Relaxed surfaces of Ag2HgGeTe2S2 (C2)

Miller indices refer to the conventional cell with roughly a = 13.5 Å, b = 6.0 Å, c = 6.1 Å, beta = 115.2°. A slab's termination, or an adsorbate's site, needn't be the most stable one. Unless it was free, the lattice is the bulk crystal's, which may come from another functional.

A (100) slab (6 Ag, 3 Ge, 3 Hg, 6 S and 6 Te atoms), relaxed in r2SCAN+rVV10:
24
Lattice="5.9286 0 0 0 5.9122 0 0 0 32.3853" pbc="T T F"
Ag 5.642 0.254 8.366
Te 1.375 2.237 8.431
S 4.186 4.389 8.848
Hg 2.639 0.363 10.096
Ge 5.632 3.331 10.172
S 4.557 1.813 11.419
Te 1.244 4.603 11.862
Ag 3.151 2.944 13.136
Ag 0.179 0.916 13.205
Te 4.223 5.176 14.505
S 1.576 2.002 14.921
Ge 2.696 0.543 16.193
Hg 5.662 3.499 16.193
S 1.576 4.996 17.465
Te 4.223 1.822 17.88
Ag 0.179 0.169 19.18
Ag 3.151 4.054 19.249
Te 1.244 2.394 20.524
S 4.557 5.185 20.966
Ge 5.632 3.667 22.213
Hg 2.639 0.723 22.29
S 4.186 2.609 23.537
Ag 5.642 0.832 24.019
Te 1.375 4.761 23.954

A (110) slab (12 Ag, 6 Ge, 6 Hg, 12 S and 12 Te atoms), relaxed in r2SCAN+rVV10 with the first 22 atoms held:
48
Lattice="5.9122 0 0 0.3619 13.4487 0 0 0 30.3644" pbc="T T F"
Te 1.436 5.081 11.986
Te 4.573 11.805 11.986
Hg 3.137 2.948 12.521
Hg 0.362 9.673 12.521
S 1.61 1.001 13.574
S 4.747 7.726 13.574
Ag 5.747 5.509 14.291
Ag 2.972 12.234 14.291
S 4.665 3.305 14.706
S 1.889 10.029 14.706
Ge 0.181 1.649 15.167
Ge 3.318 8.373 15.167
Te 2.063 6.179 15.828
Te 5.2 12.904 15.828
Ag 3.664 4.093 16.898
Ag 0.889 10.818 16.898
Te 1.436 2.467 17.307
Te 4.573 9.192 17.307
Hg 3.137 0.335 17.843
Hg 0.362 7.059 17.843
S 4.747 5.112 18.896
S 1.971 11.836 18.896
S 1.132 3.912 7.85
S 4.431 10.244 8.125
Hg 6.225 11.671 8.611
Ag 2.871 2.738 8.887
Ag 5.524 8.157 9.237
S 4.54 5.941 9.34
S 2.2 12.842 9.351
Ge 0.198 4.429 9.72
Ge 3.252 10.906 9.958
Te 4.857 2.177 10.473
Te 1.983 8.706 10.493
Ag 0.504 0.065 11.521
Ag 3.747 6.589 11.609
Ag 2.847 9.538 19.512
S 4.861 0.855 19.813
Ag 0.222 3.157 19.895
S 1.719 7.35 20.011
Ge 6.132 12.252 20.347
Ge 3.309 5.842 20.466
Ag 2.882 0.944 21.205
Te 5.215 9.607 21.283
Te 2.331 3.704 21.61
Ag 0.415 5.51 21.957
Hg 3.225 11.184 22.085
Te 4.295 7.068 22.566
Te 1.433 13.053 22.656

A (001) slab (12 Ag, 6 Ge, 6 Hg, 12 S and 12 Te atoms), relaxed in r2SCAN+rVV10 with the first 22 atoms held:
48
Lattice="7.2745 0 0 2.4428 10.8281 0 0 0 30.5149" pbc="T T F"
Te 5.568 4.399 11.727
Te 3.153 9.813 11.727
Hg 0.914 4.012 12.572
Hg 5.773 9.426 12.572
Te 4.792 0.807 13.417
Te 2.377 6.221 13.417
Ag 4.916 5.295 14.286
Ag 2.5 10.709 14.286
S 1.167 2.15 14.496
S 6.026 7.564 14.496
Ge 3.243 1.824 15.257
Ge 8.102 7.238 15.257
S 4.387 3.587 16.019
S 9.245 9.001 16.019
Ag 6.817 2.897 16.229
Ag 4.401 8.311 16.229
Te 7.824 5.405 17.098
Te 5.408 10.82 17.098
Hg 3.17 5.019 17.943
Hg 8.028 10.433 17.943
Te 7.048 1.813 18.788
Te 4.632 7.227 18.788
Te 7.144 5.663 7.669
Te 2.351 0.116 7.817
Hg 4.049 8.489 8.311
S 6.187 1.189 9.008
Ag 1.62 4.415 9.193
S 3.693 6.303 9.166
Ag 7.046 10.115 9.321
Ge 5.928 6.151 9.815
Ge 0.892 0.858 9.907
S 2.153 2.574 10.662
S 6.915 8.027 10.657
Ag 4.646 1.887 10.83
Ag 2.069 7.302 10.845
Ag 2.287 0.894 19.684
Ag 7.213 6.331 19.66
S 3.454 3.174 19.847
S 8.258 8.634 19.92
Ge 3.126 8.434 20.597
Ge 5.5 2.628 20.711
Ag 6.727 10.092 21.249
Ag 2.166 4.682 21.277
S 6.832 4.462 21.356
S 4.235 10.091 21.487
Hg 4.995 5.699 22.211
Te 5.223 1.315 22.795
Te 2.732 6.899 22.764

A (101) slab (10 Ag, 5 Ge, 5 Hg, 10 S and 10 Te atoms), relaxed in r2SCAN+rVV10:
40
Lattice="5.9286 0 0 0 16.6466 0 0 0 23.5242" pbc="T T F"
Te 4.164 12.207 6.752
Te 4.103 0.005 7.318
S 4.608 4.15 7.276
S 4.212 7.741 7.608
Hg 5.569 14.212 7.89
Ag 5.119 10.017 7.963
Ag 5.623 2.071 8.236
Ge 5.284 5.975 8.186
Ag 3.301 3.665 9.366
Ag 3.56 12.376 9.406
S 1.706 14.473 9.402
Ge 2.747 16.471 9.482
Te 1.291 10.529 9.638
S 1.622 1.759 9.73
Te 1.329 5.726 9.773
Hg 2.706 8.2 9.839
Ag 0.118 13.986 11.255
Te 4.286 16.154 11.586
S 4.499 12.053 11.745
Hg 5.82 1.854 11.762
S 4.499 8.302 11.779
Ge 5.744 10.178 11.762
Te 4.286 4.201 11.939
Ag 0.118 6.369 12.269
Hg 2.706 12.156 13.686
S 1.622 1.95 13.794
Te 1.329 14.63 13.751
Te 1.291 9.826 13.886
Ge 2.747 3.884 14.042
S 1.706 5.882 14.123
Ag 3.56 7.979 14.118
Ag 3.301 0.044 14.158
Ag 5.623 1.638 15.288
Ge 5.284 14.381 15.338
Hg 5.569 6.143 15.635
Ag 5.119 10.338 15.561
S 4.212 12.614 15.916
Te 4.103 3.704 16.207
S 4.608 16.205 16.248
Te 4.164 8.148 16.772
